Relaxed structures: Fm-3m BaF2(111) on P63/mmc BN(0001)

1 cell of BaF2(111) on 3 of BN(0001), with [1-10] along [1-100]; the film is strained by −0.4% and −0.4% in the plane and +0.4% along its normal. The learned potential PET-MAD placed the film on the substrate, for up to three pairs of terminations. DFT then relaxed up to 6 Å on each side of the interface, with the rest of the substrate held and the rest of the film rigid, and the same atoms of each slab alone.

The interface (18 B, 6 Ba, 12 F and 18 N atoms), relaxed in r2SCAN+rVV10:
54
Lattice="0 4.3341 0 -3.7534 -2.1671 0 0 0 53.76" pbc="T T F"
B -3.737 -0.722 7.426
N -3.737 0.723 7.425
N -1.235 0.723 7.425
B -2.486 1.445 7.426
N -2.486 2.89 7.425
B -1.234 3.612 7.426
B -1.261 0.713 10.749
N -2.512 1.436 10.749
N -0.01 1.436 10.749
B -2.512 2.88 10.749
B -0.01 2.88 10.749
N -1.261 3.603 10.749
N -2.502 -1.445 14.117
B -1.251 -0.722 14.117
N -1.251 0.722 14.117
B -2.502 1.445 14.117
B 0 1.445 14.117
N 0 2.889 14.117
B -2.502 -1.445 17.353
N -1.251 -0.722 17.353
B -1.251 0.722 17.353
N -2.502 1.445 17.353
N 0 1.445 17.353
B 0 2.889 17.353
B -3.736 -0.715 20.695
N -3.736 0.73 20.695
N -1.234 0.73 20.695
B -2.485 1.452 20.695
N -2.485 2.897 20.693
B -1.234 3.619 20.695
N -3.726 -0.707 24.025
B -3.724 0.737 24.021
B -1.222 0.737 24.006
N -2.472 1.458 24.026
N -1.22 3.628 24.025
B -2.473 2.904 24.053
F -2.475 -1.42 26.793
Ba -1.224 0.747 27.593
F -3.726 0.747 28.505
F -1.224 0.748 30.229
Ba -3.726 0.748 31.157
F -2.475 -1.419 32.057
F -3.725 0.749 33.829
Ba -2.474 -1.419 34.728
F -1.224 0.748 35.627
F -2.474 -1.418 37.399
Ba -1.223 0.749 38.298
F -3.726 0.748 39.196
F -1.223 0.749 40.968
Ba -3.729 0.748 41.878
F -2.474 -1.417 42.796
F -3.727 0.747 44.528
Ba -2.477 -1.422 45.445
F -1.223 0.749 46.282

The strained slab of Fm-3m BaF2(111) alone (6 Ba and 12 F atoms), relaxed in r2SCAN+rVV10:
18
Lattice="0 4.3341 0 -3.7534 -2.1671 0 0 0 33.6" pbc="T T F"
F -2.471 -1.419 7.03
Ba -1.221 0.748 7.867
F -3.722 0.747 8.783
F -1.22 0.75 10.516
Ba -3.725 0.749 11.435
F -2.472 -1.417 12.345
F -3.722 0.751 14.117
Ba -2.471 -1.416 15.016
F -1.22 0.75 15.914
F -2.471 -1.416 17.686
Ba -1.22 0.751 18.586
F -3.723 0.75 19.484
F -1.22 0.751 21.256
Ba -3.726 0.75 22.166
F -2.471 -1.415 23.084
F -3.724 0.749 24.816
Ba -2.474 -1.42 25.733
F -1.22 0.751 26.57
